Relaxed structures from a DFT study of these cases:
- the reaction Y(Me2amd)2* + F* → Y vacancy + YF(Me2amd)2(g) (Me2amd = N,N'-dimethylacetamidinate) at a top Y atom (originally bonded to 8 F) on YF3(010)
- the reaction Y(Me2amd)* + F* + H(Me2amd)(g) → Y(Me2amd)2* + HF(g) (Me2amd = N,N'-dimethylacetamidinate) at a top Y atom (originally bonded to 8 F) on YF3(010)
- the reaction Y* + 3 F* → Y vacancy + YF3(g) at a top Y atom (originally bonded to 8 F) on YF3(010)
- a top Y atom (originally bonded to 8 F) carrying 2 Me2amd (the surface has 2 F fewer; Me2amd = N,N'-dimethylacetamidinate) on YF3(010)
- a top Y atom (originally bonded to 8 F) carrying 1 Me2amd (the surface has 1 F fewer; Me2amd = N,N'-dimethylacetamidinate) on YF3(010)
- the etch reaction YF3(s) + 2 H(Me2amd)(g) → YF(Me2amd)2(g) + 2 HF(g) (Me2amd = N,N'-dimethylacetamidinate) of bulk YF3 (Pnma)
- the reaction Y* + 3 F* + 2 H(Me2amd)(g) → Y vacancy + YF(Me2amd)2(g) + 2 HF(g) (Me2amd = N,N'-dimethylacetamidinate) at a top Y atom (originally bonded to 8 F) on YF3(010)

They can include metastable forms and reference structures, such as a clean host or a free molecule. Learned potentials proposed many of the starting structures, and made any amorphous part.

A slab (C4F107H9N2Y36), relaxed in r2SCAN+rVV10 with the first 36 atoms held:
158
Lattice="13.0249 0 0 4.3416 12.7437 0 0 0 30" pbc="T T F"
F 1.567 1.014 6
F 5.909 1.014 6
F 10.25 1.014 6
F 4.946 4.2 6
F 9.287 4.2 6
F 13.629 4.2 6
F 5.909 7.386 6
F 10.25 7.386 6
F 14.592 7.386 6
F 4.946 10.572 6
F 9.287 10.572 6
F 13.629 10.572 6
F 3.89 0.137 7.216
F 8.231 0.137 7.216
F 12.573 0.137 7.216
F 2.623 3.323 7.216
F 6.965 3.323 7.216
F 11.306 3.323 7.216
F 3.889 6.509 7.216
F 8.231 6.509 7.216
F 12.573 6.509 7.216
F 6.965 9.695 7.216
F 11.306 9.695 7.216
F 15.648 9.695 7.216
Y 4.694 2.387 7.258
Y 9.035 2.386 7.258
Y 13.377 2.387 7.258
Y 6.161 5.572 7.258
Y 10.502 5.572 7.258
Y 14.844 5.572 7.258
Y 4.694 8.758 7.258
Y 9.035 8.758 7.258
Y 13.377 8.758 7.258
Y 6.161 11.944 7.258
Y 10.502 11.944 7.258
Y 14.844 11.944 7.258
F 1.617 1.06 8.572
F 5.963 1.061 8.57
F 10.3 1.057 8.574
F 4.896 4.244 8.571
F 9.241 4.241 8.583
F 13.579 4.241 8.573
F 5.963 7.424 8.571
F 10.301 7.427 8.573
F 14.642 7.428 8.572
F 4.895 10.613 8.569
F 9.232 10.616 8.568
F 13.576 10.614 8.571
F 3.82 2.145 9.389
F 12.494 2.143 9.395
F 8.162 2.155 9.396
F 2.696 5.331 9.388
F 7.04 5.318 9.404
F 11.381 5.326 9.387
F 3.822 8.508 9.385
F 8.162 8.51 9.387
F 12.502 8.511 9.388
F 7.031 11.704 9.386
F 11.372 11.701 9.387
F 15.721 11.697 9.384
Y 2.458 0.839 10.685
Y 6.81 0.841 10.681
Y 11.142 0.822 10.689
F 1.79 3.048 10.686
F 10.472 3.046 10.714
F 6.139 3.054 10.702
Y 4.053 4.023 10.681
Y 8.412 4.018 10.725
Y 12.728 4.017 10.687
F 4.724 6.23 10.69
F 9.062 6.227 10.692
F 13.4 6.229 10.695
Y 2.46 7.206 10.683
Y 6.807 7.198 10.68
Y 11.145 7.197 10.689
F 6.14 9.415 10.677
F 10.476 9.42 10.683
F 14.823 9.413 10.679
Y 4.057 10.384 10.677
Y 8.387 10.394 10.673
Y 12.73 10.388 10.68
F 4.716 12.606 10.686
F 9.057 12.609 10.683
F 13.404 12.598 10.673
F 8.183 2.135 11.973
F 12.488 2.138 11.987
F 3.824 2.151 11.972
F 2.681 5.325 11.971
F 7.058 5.335 11.998
F 11.353 5.306 11.969
F 3.842 8.5 11.969
F 8.157 8.513 11.971
F 12.509 8.508 11.969
F 7.017 11.703 11.968
F 11.38 11.709 11.969
F 15.725 11.672 11.962
F 10.306 0.995 12.807
F 1.617 1.08 12.799
F 5.964 1.063 12.795
F 13.559 4.233 12.807
F 4.879 4.271 12.8
F 5.991 7.417 12.813
F 10.3 7.446 12.785
F 14.665 7.441 12.8
F 4.892 10.604 12.794
F 9.217 10.632 12.778
F 13.585 10.602 12.792
F 9.2 4.245 12.968
F 3.865 0.148 14.123
F 12.598 0.111 14.119
Y 4.688 2.397 14.092
Y 13.341 2.384 14.118
F 6.935 3.309 14.099
Y 6.184 5.556 14.12
Y 14.852 5.568 14.098
F 12.599 6.518 14.083
Y 4.71 8.747 14.108
Y 13.359 8.75 14.101
Y 9.034 8.783 14.088
F 15.66 9.657 14.15
F 11.318 9.765 14.104
Y 10.488 11.949 14.091
Y 14.883 11.885 14.107
Y 6.147 11.954 14.1
F 8.214 0.111 14.189
Y 9.048 2.306 14.16
F 2.634 3.336 14.153
F 11.228 3.261 14.184
Y 10.549 5.61 14.17
F 3.893 6.509 14.164
F 6.953 9.698 14.152
F 8.283 6.457 14.28
F 10.337 7.572 15.316
F 10.308 0.887 15.39
F 1.542 1.023 15.374
F 5.841 0.995 15.381
F 4.973 4.193 15.391
F 13.64 4.194 15.362
F 5.921 7.374 15.379
F 14.558 7.364 15.381
F 13.651 10.532 15.378
F 4.934 10.571 15.366
F 9.275 10.587 15.356
H 7.589 2.002 16.083
N 9.044 3.55 16.137
N 10.766 5.038 16.397
H 12.41 6.298 16.597
C 8.074 2.683 16.797
C 9.887 4.224 16.938
H 7.233 3.23 17.239
C 11.714 5.756 17.235
H 8.519 2.037 17.558
H 12.314 5.083 17.853
H 11.224 6.492 17.88
C 9.799 4.043 18.431
H 10.166 3.052 18.71
H 8.765 4.105 18.767
H 10.383 4.783 18.967

A slab (C4F107H9N2Y36), relaxed in r2SCAN+rVV10 with the first 36 atoms held:
158
Lattice="13.0249 0 0 4.3416 12.7437 0 0 0 30" pbc="T T F"
F 1.567 1.014 6
F 5.909 1.014 6
F 10.25 1.014 6
F 4.946 4.2 6
F 9.287 4.2 6
F 13.629 4.2 6
F 5.909 7.386 6
F 10.25 7.386 6
F 14.592 7.386 6
F 4.946 10.572 6
F 9.287 10.572 6
F 13.629 10.572 6
F 3.89 0.137 7.216
F 8.231 0.137 7.216
F 12.573 0.137 7.216
F 2.623 3.323 7.216
F 6.965 3.323 7.216
F 11.306 3.323 7.216
F 3.889 6.509 7.216
F 8.231 6.509 7.216
F 12.573 6.509 7.216
F 6.965 9.695 7.216
F 11.306 9.695 7.216
F 15.648 9.695 7.216
Y 4.694 2.387 7.258
Y 9.035 2.386 7.258
Y 13.377 2.387 7.258
Y 6.161 5.572 7.258
Y 10.502 5.572 7.258
Y 14.844 5.572 7.258
Y 4.694 8.758 7.258
Y 9.035 8.758 7.258
Y 13.377 8.758 7.258
Y 6.161 11.944 7.258
Y 10.502 11.944 7.258
Y 14.844 11.944 7.258
F 1.621 1.059 8.57
F 5.96 1.056 8.568
F 10.303 1.056 8.571
F 4.896 4.247 8.571
F 9.237 4.243 8.575
F 13.574 4.247 8.572
F 5.959 7.427 8.573
F 10.297 7.428 8.583
F 14.642 7.431 8.572
F 4.895 10.614 8.571
F 9.234 10.613 8.574
F 13.577 10.609 8.572
F 3.823 2.146 9.386
F 8.16 2.14 9.383
F 12.505 2.142 9.39
F 2.692 5.332 9.389
F 7.043 5.329 9.395
F 11.376 5.34 9.398
F 3.817 8.517 9.389
F 8.156 8.511 9.386
F 12.497 8.504 9.406
F 7.031 11.699 9.389
F 11.375 11.692 9.385
F 15.719 11.696 9.386
Y 2.466 0.836 10.677
Y 6.802 0.827 10.67
Y 11.145 0.829 10.683
F 10.477 3.04 10.676
F 1.792 3.05 10.683
F 6.142 3.051 10.686
Y 4.053 4.027 10.681
Y 8.397 4.009 10.69
Y 12.727 4.024 10.684
F 4.721 6.236 10.686
F 9.066 6.232 10.715
F 13.398 6.239 10.705
Y 2.458 7.21 10.682
Y 6.809 7.202 10.685
Y 11.125 7.204 10.725
F 6.139 9.417 10.696
F 10.471 9.411 10.694
F 14.815 9.416 10.691
Y 4.054 10.393 10.681
Y 8.388 10.382 10.688
Y 12.734 10.384 10.682
F 4.714 12.607 10.684
F 9.056 12.605 10.682
F 13.404 12.593 10.677
F 8.169 2.11 11.958
F 12.494 2.144 11.978
F 3.825 2.157 11.965
F 2.684 5.336 11.972
F 7.053 5.326 11.986
F 11.354 5.322 11.974
F 3.834 8.513 11.971
F 8.182 8.489 11.969
F 12.475 8.521 12.001
F 7.024 11.701 11.971
F 11.377 11.694 11.97
F 15.703 11.684 11.97
F 10.308 1.034 12.802
F 1.615 1.059 12.784
F 5.969 1.072 12.777
F 9.236 4.181 12.808
F 13.569 4.237 12.801
F 4.893 4.277 12.793
F 5.98 7.419 12.806
F 14.656 7.457 12.802
F 4.871 10.632 12.8
F 9.231 10.629 12.783
F 13.556 10.598 12.816
F 10.337 7.431 12.973
F 3.872 0.215 14.102
Y 9.005 2.326 14.106
Y 4.702 2.411 14.09
Y 13.388 2.377 14.1
F 2.638 3.33 14.127
F 6.947 3.31 14.115
Y 6.199 5.572 14.116
Y 14.845 5.581 14.091
F 12.601 6.488 14.096
Y 13.348 8.74 14.121
Y 4.692 8.756 14.096
F 6.933 9.709 14.083
Y 14.854 11.916 14.111
Y 6.17 11.951 14.098
Y 10.482 11.971 14.085
F 8.228 0.106 14.151
F 12.58 0.126 14.151
F 11.323 3.289 14.192
Y 10.491 5.491 14.161
F 8.311 6.446 14.187
F 3.874 6.529 14.154
Y 8.983 8.795 14.17
F 15.654 9.687 14.166
F 11.248 9.645 14.283
F 9.185 10.756 15.315
F 1.567 1.011 15.371
F 5.916 1.036 15.353
F 10.24 0.967 15.378
F 9.236 4.071 15.392
F 4.968 4.221 15.372
F 13.69 4.172 15.381
F 5.902 7.382 15.361
F 14.554 7.374 15.393
F 13.633 10.548 15.381
F 4.975 10.563 15.379
H 11.954 5.191 16.079
N 10.496 6.734 16.138
N 8.774 8.221 16.398
H 7.139 9.491 16.597
C 11.466 5.866 16.795
C 9.651 7.403 16.939
H 12.305 6.413 17.241
C 7.822 8.932 17.236
H 11.022 5.214 17.553
H 7.208 8.254 17.835
H 8.308 9.655 17.899
C 9.733 7.214 18.431
H 9.376 6.217 18.702
H 10.765 7.286 18.773
H 9.138 7.944 18.968

A slab (C4F107H9N2Y36), relaxed in r2SCAN+rVV10 with the first 36 atoms held:
158
Lattice="13.0249 0 0 4.3416 12.7437 0 0 0 30" pbc="T T F"
F 1.567 1.014 6
F 5.909 1.014 6
F 10.25 1.014 6
F 4.946 4.2 6
F 9.287 4.2 6
F 13.629 4.2 6
F 5.909 7.386 6
F 10.25 7.386 6
F 14.592 7.386 6
F 4.946 10.572 6
F 9.287 10.572 6
F 13.629 10.572 6
F 3.89 0.137 7.216
F 8.231 0.137 7.216
F 12.573 0.137 7.216
F 2.623 3.323 7.216
F 6.965 3.323 7.216
F 11.306 3.323 7.216
F 3.889 6.509 7.216
F 8.231 6.509 7.216
F 12.573 6.509 7.216
F 6.965 9.695 7.216
F 11.306 9.695 7.216
F 15.648 9.695 7.216
Y 4.694 2.387 7.258
Y 9.035 2.386 7.258
Y 13.377 2.387 7.258
Y 6.161 5.572 7.258
Y 10.502 5.572 7.258
Y 14.844 5.572 7.258
Y 4.694 8.758 7.258
Y 9.035 8.758 7.258
Y 13.377 8.758 7.258
Y 6.161 11.944 7.258
Y 10.502 11.944 7.258
Y 14.844 11.944 7.258
F 1.617 1.06 8.572
F 5.963 1.061 8.571
F 10.3 1.057 8.574
F 4.896 4.244 8.572
F 9.241 4.241 8.583
F 13.579 4.241 8.573
F 5.963 7.424 8.571
F 10.301 7.427 8.574
F 14.642 7.428 8.572
F 4.895 10.613 8.569
F 9.232 10.616 8.568
F 13.576 10.614 8.571
F 3.82 2.145 9.389
F 12.494 2.143 9.395
F 8.162 2.155 9.396
F 2.696 5.331 9.388
F 7.041 5.318 9.404
F 11.38 5.326 9.387
F 3.822 8.508 9.385
F 8.163 8.51 9.387
F 12.501 8.511 9.388
F 7.031 11.704 9.387
F 11.372 11.701 9.387
F 15.721 11.697 9.384
Y 2.458 0.839 10.685
Y 6.81 0.84 10.681
Y 11.142 0.822 10.689
F 1.79 3.048 10.685
F 10.472 3.046 10.715
F 6.139 3.054 10.703
Y 4.053 4.023 10.681
Y 8.412 4.018 10.725
Y 12.728 4.017 10.687
F 4.724 6.23 10.69
F 9.062 6.228 10.693
F 13.4 6.23 10.695
Y 2.46 7.206 10.683
Y 6.807 7.198 10.68
Y 11.145 7.197 10.689
F 6.14 9.415 10.677
F 10.476 9.421 10.683
F 14.823 9.413 10.679
Y 4.056 10.384 10.678
Y 8.387 10.394 10.673
Y 12.73 10.388 10.68
F 4.716 12.606 10.686
F 9.057 12.609 10.684
F 13.404 12.598 10.673
F 8.184 2.135 11.973
F 12.488 2.138 11.987
F 3.824 2.151 11.972
F 2.681 5.325 11.971
F 7.057 5.335 11.998
F 11.353 5.306 11.97
F 3.842 8.5 11.969
F 8.157 8.514 11.971
F 12.509 8.509 11.969
F 7.018 11.703 11.969
F 11.38 11.709 11.97
F 15.725 11.672 11.962
F 10.306 0.995 12.807
F 1.617 1.08 12.799
F 5.965 1.063 12.795
F 13.559 4.234 12.807
F 4.879 4.271 12.8
F 5.99 7.418 12.813
F 10.3 7.446 12.785
F 14.665 7.441 12.8
F 4.892 10.604 12.794
F 9.218 10.632 12.778
F 13.585 10.603 12.792
F 9.2 4.245 12.966
F 3.866 0.148 14.124
F 12.598 0.112 14.119
Y 4.689 2.397 14.092
Y 13.341 2.385 14.117
F 6.936 3.31 14.098
Y 6.183 5.556 14.119
Y 14.852 5.568 14.098
F 12.598 6.519 14.084
Y 4.71 8.747 14.108
Y 9.034 8.783 14.088
Y 13.36 8.75 14.101
F 15.66 9.657 14.15
F 11.318 9.765 14.104
Y 10.489 11.949 14.091
Y 14.883 11.885 14.107
Y 6.147 11.954 14.1
F 8.214 0.112 14.189
Y 9.049 2.306 14.158
F 2.635 3.337 14.153
F 11.228 3.261 14.181
Y 10.548 5.61 14.169
F 3.893 6.509 14.165
F 6.953 9.699 14.153
F 8.282 6.456 14.278
F 10.334 7.57 15.318
F 10.309 0.888 15.39
F 1.542 1.024 15.374
F 5.843 0.997 15.381
F 4.974 4.192 15.391
F 13.641 4.193 15.362
F 5.921 7.374 15.379
F 14.558 7.364 15.382
F 13.652 10.532 15.379
F 4.934 10.572 15.366
F 9.276 10.587 15.357
H 7.583 2.015 16.079
N 9.047 3.554 16.135
N 10.774 5.037 16.395
H 12.412 6.303 16.595
C 8.072 2.692 16.793
C 9.893 4.224 16.937
H 7.235 3.245 17.236
C 11.722 5.755 17.233
H 8.513 2.043 17.555
H 12.328 5.08 17.845
H 11.231 6.485 17.885
C 9.805 4.041 18.429
H 10.146 3.039 18.703
H 8.772 4.128 18.767
H 10.408 4.764 18.966

A slab (C4F107H9N2Y36), relaxed in r2SCAN+rVV10 with the first 36 atoms held:
158
Lattice="13.0249 0 0 4.3416 12.7437 0 0 0 30" pbc="T T F"
F 1.567 1.014 6
F 5.909 1.014 6
F 10.25 1.014 6
F 4.946 4.2 6
F 9.287 4.2 6
F 13.629 4.2 6
F 5.909 7.386 6
F 10.25 7.386 6
F 14.592 7.386 6
F 4.946 10.572 6
F 9.287 10.572 6
F 13.629 10.572 6
F 3.89 0.137 7.216
F 8.231 0.137 7.216
F 12.573 0.137 7.216
F 2.623 3.323 7.216
F 6.965 3.323 7.216
F 11.306 3.323 7.216
F 3.889 6.509 7.216
F 8.231 6.509 7.216
F 12.573 6.509 7.216
F 6.965 9.695 7.216
F 11.306 9.695 7.216
F 15.648 9.695 7.216
Y 4.694 2.387 7.258
Y 9.035 2.386 7.258
Y 13.377 2.387 7.258
Y 6.161 5.572 7.258
Y 10.502 5.572 7.258
Y 14.844 5.572 7.258
Y 4.694 8.758 7.258
Y 9.035 8.758 7.258
Y 13.377 8.758 7.258
Y 6.161 11.944 7.258
Y 10.502 11.944 7.258
Y 14.844 11.944 7.258
F 1.616 1.057 8.571
F 5.965 1.06 8.57
F 10.302 1.057 8.573
F 4.896 4.244 8.57
F 9.24 4.242 8.582
F 13.575 4.244 8.574
F 5.962 7.427 8.571
F 10.3 7.426 8.578
F 14.644 7.43 8.571
F 4.894 10.615 8.569
F 9.235 10.616 8.57
F 13.578 10.612 8.572
F 3.817 2.143 9.381
F 12.496 2.144 9.393
F 8.167 2.151 9.394
F 2.695 5.33 9.384
F 7.04 5.323 9.399
F 11.374 5.329 9.398
F 3.823 8.512 9.387
F 8.161 8.515 9.388
F 12.501 8.508 9.395
F 7.032 11.699 9.387
F 11.377 11.697 9.388
F 15.72 11.698 9.388
Y 2.461 0.833 10.677
Y 6.816 0.834 10.677
Y 11.142 0.826 10.686
F 1.79 3.046 10.687
F 6.142 3.048 10.695
F 10.478 3.049 10.708
Y 4.05 4.019 10.672
Y 8.407 4.02 10.719
Y 12.721 4.023 10.69
F 4.719 6.234 10.687
F 9.058 6.234 10.699
F 13.4 6.231 10.694
Y 2.461 7.207 10.679
Y 6.807 7.204 10.678
Y 11.14 7.196 10.709
F 6.138 9.419 10.681
F 10.478 9.418 10.691
F 14.823 9.416 10.681
Y 4.055 10.388 10.68
Y 8.396 10.394 10.678
Y 12.734 10.383 10.683
F 4.719 12.604 10.683
F 9.063 12.604 10.674
F 13.407 12.596 10.677
F 3.833 2.133 11.953
F 8.19 2.127 11.97
F 12.499 2.134 11.978
F 2.678 5.324 11.962
F 7.042 5.338 11.985
F 11.361 5.32 11.997
F 3.83 8.511 11.974
F 8.164 8.519 11.972
F 12.51 8.511 11.98
F 7.035 11.702 11.976
F 11.389 11.7 11.976
F 15.723 11.685 11.972
F 5.967 1.043 12.782
F 10.313 1.024 12.813
F 1.624 1.057 12.794
F 13.553 4.239 12.804
F 4.876 4.261 12.778
F 5.978 7.437 12.802
F 10.311 7.445 12.824
F 14.66 7.436 12.797
F 4.897 10.614 12.797
F 9.233 10.637 12.789
F 13.586 10.605 12.8
F 9.216 4.244 12.907
F 6.952 3.308 14.045
F 12.586 0.119 14.141
Y 4.695 2.383 14.067
Y 9.056 2.351 14.143
Y 13.359 2.372 14.094
F 2.641 3.312 14.097
Y 6.155 5.57 14.095
Y 14.855 5.562 14.084
F 3.897 6.502 14.138
F 12.591 6.532 14.143
Y 13.373 8.747 14.108
Y 4.699 8.758 14.106
Y 9.033 8.784 14.096
F 11.321 9.736 14.14
Y 6.162 11.947 14.106
Y 14.862 11.914 14.113
Y 10.513 11.951 14.104
F 8.241 0.123 14.173
F 3.89 0.152 14.156
F 11.243 3.251 14.178
Y 10.507 5.598 14.224
F 8.237 6.493 14.212
F 6.957 9.702 14.157
F 15.657 9.677 14.156
F 10.277 0.947 15.403
F 1.555 1.017 15.37
F 5.929 1.044 15.359
F 13.71 4.147 15.354
F 4.939 4.181 15.351
F 5.895 7.38 15.378
F 14.601 7.363 15.377
F 10.228 7.518 15.391
F 13.648 10.546 15.385
F 4.943 10.575 15.372
F 9.285 10.6 15.364
N 9.165 4.016 15.905
H 7.1 3.514 16.229
H 7.482 5.254 16.333
N 11.167 5.003 16.408
C 7.853 4.232 16.54
C 10.183 4.269 16.81
H 12.868 6.113 16.839
C 12.215 5.395 17.33
H 7.898 4.187 17.629
H 12.833 4.549 17.643
C 10.14 3.702 18.205
H 11.793 5.867 18.222
H 9.41 2.902 18.29
H 11.125 3.304 18.452
H 9.915 4.47 18.95

A slab (C8F106H18N4Y36), relaxed in r2SCAN+rVV10 with the first 36 atoms held:
172
Lattice="13.0249 0 0 4.3416 12.7437 0 0 0 30" pbc="T T F"
F 1.567 1.014 6
F 5.909 1.014 6
F 10.25 1.014 6
F 4.946 4.2 6
F 9.287 4.2 6
F 13.629 4.2 6
F 5.909 7.386 6
F 10.25 7.386 6
F 14.592 7.386 6
F 4.946 10.572 6
F 9.287 10.572 6
F 13.629 10.572 6
F 3.89 0.137 7.216
F 8.231 0.137 7.216
F 12.573 0.137 7.216
F 2.623 3.323 7.216
F 6.965 3.323 7.216
F 11.306 3.323 7.216
F 3.889 6.509 7.216
F 8.231 6.509 7.216
F 12.573 6.509 7.216
F 6.965 9.695 7.216
F 11.306 9.695 7.216
F 15.648 9.695 7.216
Y 4.694 2.387 7.258
Y 9.035 2.386 7.258
Y 13.377 2.387 7.258
Y 6.161 5.572 7.258
Y 10.502 5.572 7.258
Y 14.844 5.572 7.258
Y 4.694 8.758 7.258
Y 9.035 8.758 7.258
Y 13.377 8.758 7.258
Y 6.161 11.944 7.258
Y 10.502 11.944 7.258
Y 14.844 11.944 7.258
F 1.615 1.059 8.569
F 5.966 1.061 8.568
F 10.301 1.057 8.571
F 4.899 4.248 8.568
F 9.243 4.242 8.584
F 13.573 4.245 8.572
F 5.962 7.425 8.57
F 10.295 7.424 8.585
F 14.638 7.429 8.575
F 4.899 10.608 8.57
F 9.234 10.615 8.569
F 13.576 10.608 8.576
F 3.819 2.145 9.378
F 12.492 2.144 9.388
F 8.168 2.155 9.393
F 2.695 5.337 9.385
F 7.054 5.326 9.398
F 11.371 5.333 9.406
F 3.822 8.503 9.391
F 8.157 8.514 9.382
F 12.493 8.504 9.403
F 7.031 11.702 9.379
F 11.373 11.693 9.389
F 15.726 11.694 9.374
Y 2.457 0.839 10.676
Y 6.814 0.836 10.671
Y 11.144 0.819 10.673
F 1.786 3.046 10.673
F 6.142 3.052 10.688
F 10.477 3.051 10.714
Y 4.052 4.024 10.666
Y 8.416 4.022 10.72
Y 12.721 4.018 10.689
F 4.727 6.231 10.694
F 9.07 6.235 10.729
F 13.392 6.224 10.698
Y 6.81 7.203 10.675
Y 11.143 7.2 10.727
Y 15.464 7.21 10.698
F 6.145 9.413 10.688
F 10.469 9.415 10.709
F 14.823 9.414 10.675
Y 4.056 10.378 10.672
Y 8.386 10.397 10.669
Y 12.732 10.372 10.704
F 4.713 12.602 10.678
F 9.053 12.611 10.676
F 13.403 12.594 10.675
F 15.716 11.664 11.941
F 3.825 2.149 11.954
F 8.186 2.141 11.961
F 12.494 2.126 11.972
F 2.678 5.315 11.955
F 7.044 5.329 11.977
F 11.356 5.315 12.006
F 3.821 8.504 11.981
F 8.202 8.501 11.957
F 12.5 8.492 11.995
F 6.998 11.7 11.953
F 11.368 11.709 11.966
F 10.311 1.005 12.785
F 1.625 1.073 12.791
F 5.965 1.071 12.782
F 13.562 4.215 12.799
F 4.877 4.263 12.78
F 6.001 7.447 12.798
F 14.634 7.42 12.817
F 4.877 10.6 12.801
F 13.568 10.58 12.804
F 9.172 10.671 12.781
F 10.373 7.443 12.942
F 9.214 4.248 12.969
F 11.22 9.758 14.048
F 12.608 0.102 14.108
F 3.866 0.162 14.112
Y 9.05 2.304 14.128
Y 4.691 2.398 14.073
Y 13.349 2.364 14.1
F 2.652 3.314 14.126
F 6.948 3.333 14.069
Y 14.873 5.546 14.078
Y 6.172 5.565 14.074
F 3.939 6.48 14.105
Y 4.688 8.744 14.106
Y 9.025 8.816 14.086
F 6.953 9.698 14.138
Y 6.153 11.945 14.092
Y 14.882 11.884 14.067
Y 10.482 11.961 14.08
F 8.19 0.16 14.155
F 11.236 3.255 14.162
Y 10.562 5.57 14.234
F 12.6 6.447 14.162
F 8.304 6.48 14.151
Y 13.298 8.718 14.23
F 15.66 9.669 14.215
F 13.615 10.663 15.333
F 10.306 0.896 15.366
F 1.545 1.008 15.373
F 5.842 1.01 15.379
F 13.688 4.137 15.355
F 4.986 4.196 15.373
F 14.699 7.301 15.364
F 5.92 7.367 15.37
F 4.963 10.559 15.379
F 9.252 10.633 15.377
N 10.04 7.645 15.937
H 7.456 2.22 16.021
N 9.093 3.573 16.119
H 8.484 6.261 16.304
N 10.948 4.874 16.439
N 12.189 8.475 16.35
H 12.66 6.025 16.707
C 8.858 7.197 16.71
H 8.016 7.906 16.701
C 10.946 8.313 16.718
C 8.061 2.757 16.759
C 10.05 4.054 16.936
H 14.137 8.803 17.027
H 7.326 3.355 17.311
C 12.005 5.389 17.295
H 8.467 1.995 17.429
C 13.118 8.944 17.38
H 13 10.004 17.621
H 12.617 4.592 17.724
H 9.102 6.999 17.754
C 10.486 8.893 18.039
H 9.429 9.14 18.014
H 11.609 6.003 18.114
H 13.014 8.359 18.3
H 11.044 9.801 18.255
C 10.056 3.66 18.389
H 10.259 2.59 18.482
H 9.078 3.836 18.84
H 10.654 8.205 18.873
H 10.804 4.198 18.96
